FrAgSnCl5F (P1)

FrAgSnCl5F was built from FrAgTiF6 (P312; itself a constructed crystal) by replacing Ti by Sn, then replacing 83.3% of the F by Cl in an ordered pattern.

Method
The geometry is from HSE06 (480 eV cutoff). Values from r2SCAN follow a separate relaxation.

Computing times, on virtual CPUs of a shared AMD EPYC server
Method | k-points | One run
HSE06 | 3×3×3 | 98 s on 2 CPUs
r2SCAN | 5×5×4 | 3.4 min on 1 CPU
r2SCAN+SOC | 5×5×4 | 2.6 min on 4 CPUs
HISS | 3×3×3 | 1.7 min on 2 CPUs
One run is the wall time to compute the 9-atom cell from scratch, at fixed geometry with those k-points, plus any analysis of its bands, orbitals and charges, which differs between methods. Semilocal runs correct the energies, forces and stresses of HSE06 and HISS for a coarse k-mesh, and a single run's time leaves them out.

The HSE06 k-mesh is coarse, which can put its gap about 0.05 eV off.

Structure
The crystal is triclinic (P1). Its primitive cell in JSON:
{"lattice_angstrom": [[6.9501, 0.0904, 0.445], [-3.3982, 5.686, -0.2587], [0.4653, -0.0447, 7.4966]], "species": ["Cl", "Cl", "Cl", "Cl", "Cl", "F", "Sn", "Ag", "Fr"], "fractional": [[0.3504, 0.0443, 0.6737], [0.925, 0.3349, 0.6928], [0.6629, 0.655, 0.6584], [0.0115, 0.5803, 0.2902], [0.4489, 0.3636, 0.2802], [0.6634, 0.0605, 0.3508], [0.6749, 0.3308, 0.4894], [0.3244, 0.6474, 0.5137], [0.9386, 0.9833, 0.0507]]}

Properties
Band gap (eV): HSE06 gives 3.65, r2SCAN gives 2.53
Formation energy (eV/atom): HSE06 gives −1.426, r2SCAN gives −1.533
Volume per atom (Å³): HSE06 gives 33.04, r2SCAN gives 31.63
Bulk modulus (GPa): HSE06 gives 9, r2SCAN gives 12

In HSE06 the gap is nearly direct. The machine-learned potential PET-MAD-S 1.6+D3(BJ) disagrees on the volume per atom, giving 28.72 Å³.

Stability
At 0 K, PBEsol in a DFT program finds a vibration that is very soft or unstable, though the hybrid HISS in a DFT program finds no imaginary vibration at the zone centre. Its HSE06 energy of mixing from FrAgSnF6 and FrAgSnCl6 in the P312 structure is −13 meV/atom.